Relaxed structures from a DFT study of CHC adsorbed on Ni-terminated δ-Ni2Si(100) (axes b < a < c)

They can include metastable forms and reference structures, such as a clean host or a free molecule. Learned potentials proposed many of the starting structures, and made any amorphous part.

A slab (C2HNi48Si24), relaxed in rev-vdW-DF2 with the first 32 atoms held:
75
Lattice="10.2355 0 0 -0.551 10.2207 0 0 0 22.5" pbc="T T F"
Ni 0.311 1.679 6
Ni 7.85 4.234 6
Ni 5.154 6.789 6
Ni 2.457 9.344 6
Ni 4.737 0.949 6.646
Ni 2.041 3.504 6.646
Ni 9.58 6.059 6.646
Ni 6.883 8.614 6.646
Si 9.008 0.055 6.872
Si 6.311 2.61 6.872
Si 3.615 5.165 6.872
Si 0.918 7.72 6.872
Si 2.542 1.332 7.232
Si -0.155 3.887 7.232
Si 7.384 6.443 7.232
Si 4.687 8.998 7.232
Ni 8.507 2.226 7.459
Ni 5.81 4.782 7.459
Ni 3.114 7.337 7.459
Ni 0.417 9.892 7.459
Ni 6.777 0.401 8.104
Ni 4.081 2.956 8.104
Ni 1.384 5.511 8.104
Ni 8.923 8.067 8.104
Ni 0.762 2.154 8.508
Ni 8.3 4.709 8.508
Ni 5.604 7.264 8.508
Ni 2.907 9.819 8.508
Ni 9.268 0.329 9.154
Ni 6.571 2.884 9.154
Ni 3.874 5.439 9.154
Ni 1.178 7.994 9.154
Si 2.292 3.772 9.267
Si 5.005 1.216 9.354
Si 9.833 6.339 9.36
Si 7.143 8.887 9.352
Si 8.73 2.461 9.794
Si 6.041 5.019 9.774
Si 3.341 7.579 9.775
Si 0.64 10.127 9.792
Ni 2.78 1.576 9.898
Ni 0.074 4.135 9.907
Ni 7.619 6.686 9.947
Ni 4.921 9.243 9.939
Ni 7.191 0.842 10.542
Ni 1.777 5.973 10.549
Ni 9.342 8.505 10.542
Ni 4.519 3.368 10.57
Ni 7.895 4.281 11.037
Ni 2.502 9.386 11.033
Ni 0.333 1.704 11.085
Ni 5.197 6.834 11.055
Ni 2.022 3.47 11.454
Ni 4.698 0.945 11.601
Ni 9.591 6.011 11.608
Ni 6.871 8.6 11.584
Si 3.592 5.143 11.97
Si 2.51 1.279 12.193
Ni 8.446 2.204 12.235
Si -0.187 3.847 12.22
Ni 5.807 4.751 12.207
Ni 3.082 7.33 12.214
Ni 0.396 9.828 12.232
Si 6.199 2.526 12.296
Si 7.384 6.431 12.275
Si 0.844 7.604 12.293
Si 4.678 8.989 12.268
Si 8.395 10.212 12.295
Ni 6.739 0.361 12.913
Ni 8.887 8.028 12.914
Ni 3.92 2.964 12.994
Ni 1.444 5.337 12.963
C 2.392 4.253 14.089
C 3.069 3.346 14.697
H 3.216 2.854 15.651

A slab (C2HNi48Si24), relaxed in rev-vdW-DF2 with the first 32 atoms held:
75
Lattice="10.2355 0 0 -0.551 10.2207 0 0 0 22.5" pbc="T T F"
Ni 0.311 1.679 6
Ni 7.85 4.234 6
Ni 5.154 6.789 6
Ni 2.457 9.344 6
Ni 4.737 0.949 6.646
Ni 2.041 3.504 6.646
Ni 9.58 6.059 6.646
Ni 6.883 8.614 6.646
Si 9.008 0.055 6.872
Si 6.311 2.61 6.872
Si 3.615 5.165 6.872
Si 0.918 7.72 6.872
Si 2.542 1.332 7.232
Si -0.155 3.887 7.232
Si 7.384 6.443 7.232
Si 4.687 8.998 7.232
Ni 8.507 2.226 7.459
Ni 5.81 4.782 7.459
Ni 3.114 7.337 7.459
Ni 0.417 9.892 7.459
Ni 6.777 0.401 8.104
Ni 4.081 2.956 8.104
Ni 1.384 5.511 8.104
Ni 8.923 8.067 8.104
Ni 0.762 2.154 8.508
Ni 8.3 4.709 8.508
Ni 5.604 7.264 8.508
Ni 2.907 9.819 8.508
Ni 9.268 0.329 9.154
Ni 6.571 2.884 9.154
Ni 3.874 5.439 9.154
Ni 1.178 7.994 9.154
Si 9.843 6.333 9.32
Si 7.131 8.894 9.332
Si 5.005 1.216 9.385
Si 2.306 3.782 9.39
Si 8.732 2.481 9.793
Si 6.02 5.029 9.77
Si 3.345 7.57 9.774
Si 0.66 10.139 9.787
Ni 2.791 1.588 9.944
Ni 0.074 4.132 9.927
Ni 7.623 6.695 9.907
Ni 4.916 9.233 10.012
Ni 7.199 0.854 10.525
Ni 1.791 5.94 10.524
Ni 9.35 8.518 10.525
Ni 4.535 3.404 10.574
Ni 0.362 1.725 11.031
Ni 5.247 6.867 10.985
Ni 2.513 9.356 11.05
Ni 7.757 4.285 11.095
Ni 9.533 6.031 11.532
Ni 4.739 0.901 11.633
Ni 2.001 3.464 11.629
Ni 6.933 8.652 11.566
Ni 8.493 2.21 12.196
Si 6.257 2.626 12.244
Si 10.011 3.878 12.246
Si 7.407 6.464 12.247
Ni 3.04 7.202 12.169
Si 0.834 7.659 12.172
Ni 0.406 9.871 12.209
Si 8.988 0.009 12.325
Si 2.556 1.276 12.266
Ni 5.688 4.885 12.371
Si 4.793 9.035 12.419
Si 3.379 4.947 12.644
Ni 6.822 0.474 12.901
Ni 1.225 5.482 12.921
C 4.722 6.442 12.877
Ni 8.924 8.034 12.906
Ni 4.07 2.861 12.954
C 4.445 7.619 13.605
H 4.141 7.653 14.658

A slab (C2HNi48Si24), relaxed in rev-vdW-DF2 with the first 32 atoms held:
75
Lattice="10.2355 0 0 -0.551 10.2207 0 0 0 22.5" pbc="T T F"
Ni 0.311 1.679 6
Ni 7.85 4.234 6
Ni 5.154 6.789 6
Ni 2.457 9.344 6
Ni 4.737 0.949 6.646
Ni 2.041 3.504 6.646
Ni 9.58 6.059 6.646
Ni 6.883 8.614 6.646
Si 9.008 0.055 6.872
Si 6.311 2.61 6.872
Si 3.615 5.165 6.872
Si 0.918 7.72 6.872
Si 2.542 1.332 7.232
Si -0.155 3.887 7.232
Si 7.384 6.443 7.232
Si 4.687 8.998 7.232
Ni 8.507 2.226 7.459
Ni 5.81 4.782 7.459
Ni 3.114 7.337 7.459
Ni 0.417 9.892 7.459
Ni 6.777 0.401 8.104
Ni 4.081 2.956 8.104
Ni 1.384 5.511 8.104
Ni 8.923 8.067 8.104
Ni 0.762 2.154 8.508
Ni 8.3 4.709 8.508
Ni 5.604 7.264 8.508
Ni 2.907 9.819 8.508
Ni 9.268 0.329 9.154
Ni 6.571 2.884 9.154
Ni 3.874 5.439 9.154
Ni 1.178 7.994 9.154
Si 9.827 6.337 9.318
Si 7.136 8.894 9.345
Si 4.999 1.208 9.357
Si 2.296 3.77 9.366
Si 8.742 2.46 9.784
Si 6.065 5.028 9.751
Si 3.35 7.595 9.751
Si 0.645 10.147 9.797
Ni 2.772 1.589 9.947
Ni 0.101 4.151 9.914
Ni 7.619 6.701 9.94
Ni 4.916 9.242 9.954
Ni 7.196 0.844 10.544
Ni 4.559 3.339 10.544
Ni 9.33 8.534 10.533
Ni 1.808 5.996 10.565
Ni 7.953 4.282 10.985
Ni 0.373 1.791 11.071
Ni 5.191 6.854 11.056
Ni 2.468 9.278 11.094
Ni 4.673 0.892 11.599
Ni 9.55 6.082 11.552
Ni 6.864 8.609 11.576
Ni 2.019 3.59 11.675
Si 3.742 5.2 11.713
Ni 5.895 4.706 12.148
Si 2.507 1.28 12.245
Ni 8.445 2.212 12.227
Si 9.985 3.91 12.23
Si 0.824 7.717 12.206
Ni 0.343 9.91 12.219
Si 8.909 0.003 12.29
Si 6.192 2.471 12.293
Si 7.369 6.46 12.28
Si 4.649 8.938 12.284
Ni 3.051 7.236 12.445
Ni 6.714 0.33 12.923
Ni 3.962 2.926 12.943
Ni 8.879 8.055 12.918
Ni 1.184 5.549 13.013
C 2.843 4.363 13.411
C 3.002 5.691 13.761
H 3.526 6.041 14.661

A slab (C2HNi48Si24), relaxed in rev-vdW-DF2 with the first 32 atoms held:
75
Lattice="10.2355 0 0 -0.551 10.2207 0 0 0 22.5" pbc="T T F"
Ni 0.311 1.679 6
Ni 7.85 4.234 6
Ni 5.154 6.789 6
Ni 2.457 9.344 6
Ni 4.737 0.949 6.646
Ni 2.041 3.504 6.646
Ni 9.58 6.059 6.646
Ni 6.883 8.614 6.646
Si 9.008 0.055 6.872
Si 6.311 2.61 6.872
Si 3.615 5.165 6.872
Si 0.918 7.72 6.872
Si 2.542 1.332 7.232
Si -0.155 3.887 7.232
Si 7.384 6.443 7.232
Si 4.687 8.998 7.232
Ni 8.507 2.226 7.459
Ni 5.81 4.782 7.459
Ni 3.114 7.337 7.459
Ni 0.417 9.892 7.459
Ni 6.777 0.401 8.104
Ni 4.081 2.956 8.104
Ni 1.384 5.511 8.104
Ni 8.923 8.067 8.104
Ni 0.762 2.154 8.508
Ni 8.3 4.709 8.508
Ni 5.604 7.264 8.508
Ni 2.907 9.819 8.508
Ni 9.268 0.329 9.154
Ni 6.571 2.884 9.154
Ni 3.874 5.439 9.154
Ni 1.178 7.994 9.154
Si 2.295 3.758 9.227
Si 7.143 8.889 9.344
Si 4.988 1.221 9.396
Si 9.837 6.344 9.369
Si 8.73 2.46 9.79
Si 6.047 5.028 9.77
Si 3.332 7.584 9.793
Si 0.644 10.118 9.789
Ni 0.08 4.143 9.882
Ni 7.62 6.691 9.934
Ni 4.923 9.245 9.928
Ni 2.764 1.573 9.972
Ni 7.172 0.848 10.54
Ni 4.544 3.38 10.542
Ni 9.333 8.495 10.542
Ni 1.778 5.974 10.566
Ni 7.9 4.284 11.023
Ni 5.191 6.847 11.042
Ni 0.338 1.688 11.065
Ni 2.511 9.379 11.05
Ni 2.047 3.505 11.418
Ni 9.595 6.003 11.617
Ni 6.871 8.606 11.573
Ni 4.635 0.939 11.651
Si 3.633 5.181 11.973
Ni 8.447 2.197 12.215
Si -0.184 3.817 12.172
Ni 5.837 4.761 12.214
Ni 0.402 9.795 12.206
Si 6.211 2.521 12.251
Si 7.385 6.442 12.257
Ni 3.07 7.325 12.262
Si 4.672 8.986 12.259
Si 8.409 10.214 12.279
Si 2.416 1.34 12.369
Si 0.843 7.56 12.395
Ni 6.741 0.357 12.899
Ni 4.016 3.061 12.917
Ni 8.881 8.029 12.915
Ni 1.442 5.256 12.99
C 2.145 3.706 13.691
C 2.464 2.435 14.035
H 2.538 1.994 15.034

A slab (C2HNi48Si24), relaxed in rev-vdW-DF2 with the first 32 atoms held:
75
Lattice="10.2355 0 0 -0.551 10.2207 0 0 0 22.5" pbc="T T F"
Ni 0.311 1.679 6
Ni 7.85 4.234 6
Ni 5.154 6.789 6
Ni 2.457 9.344 6
Ni 4.737 0.949 6.646
Ni 2.041 3.504 6.646
Ni 9.58 6.059 6.646
Ni 6.883 8.614 6.646
Si 9.008 0.055 6.872
Si 6.311 2.61 6.872
Si 3.615 5.165 6.872
Si 0.918 7.72 6.872
Si 2.542 1.332 7.232
Si -0.155 3.887 7.232
Si 7.384 6.443 7.232
Si 4.687 8.998 7.232
Ni 8.507 2.226 7.459
Ni 5.81 4.782 7.459
Ni 3.114 7.337 7.459
Ni 0.417 9.892 7.459
Ni 6.777 0.401 8.104
Ni 4.081 2.956 8.104
Ni 1.384 5.511 8.104
Ni 8.923 8.067 8.104
Ni 0.762 2.154 8.508
Ni 8.3 4.709 8.508
Ni 5.604 7.264 8.508
Ni 2.907 9.819 8.508
Ni 9.268 0.329 9.154
Ni 6.571 2.884 9.154
Ni 3.874 5.439 9.154
Ni 1.178 7.994 9.154
Si 2.287 3.753 9.234
Si 9.828 6.342 9.344
Si 5.003 1.206 9.4
Si 7.135 8.897 9.368
Si 3.368 7.615 9.704
Si 8.731 2.469 9.791
Si 6.06 5.028 9.775
Si 0.658 10.123 9.813
Ni 2.769 1.563 9.941
Ni 0.087 4.154 9.892
Ni 7.624 6.702 9.945
Ni 4.919 9.256 9.992
Ni 7.191 0.849 10.548
Ni 4.555 3.32 10.536
Ni 9.33 8.522 10.54
Ni 1.808 6.066 10.573
Ni 7.934 4.308 11.016
Ni 5.145 6.861 11.047
Ni 0.32 1.719 11.071
Ni 2.508 9.197 11.151
Ni 1.992 3.515 11.435
Ni 9.621 6.041 11.598
Ni 6.862 8.594 11.602
Ni 4.618 0.952 11.675
Si 3.648 5.157 11.664
Ni 8.417 2.224 12.226
Si -0.194 3.857 12.22
Ni 5.842 4.756 12.181
Ni 0.388 9.873 12.222
Si 8.933 0.007 12.287
Si 2.469 1.372 12.282
Si 6.154 2.52 12.33
Si 7.398 6.443 12.28
Si 0.898 7.654 12.256
Si 4.646 8.951 12.328
Ni 3.136 7.171 12.652
Ni 6.718 0.357 12.904
Ni 8.916 8.043 12.904
Ni 3.882 3.219 12.976
Ni 1.408 5.389 12.968
C 3.2 4.681 13.876
C 2.855 5.913 14.249
H 2.79 6.41 15.22
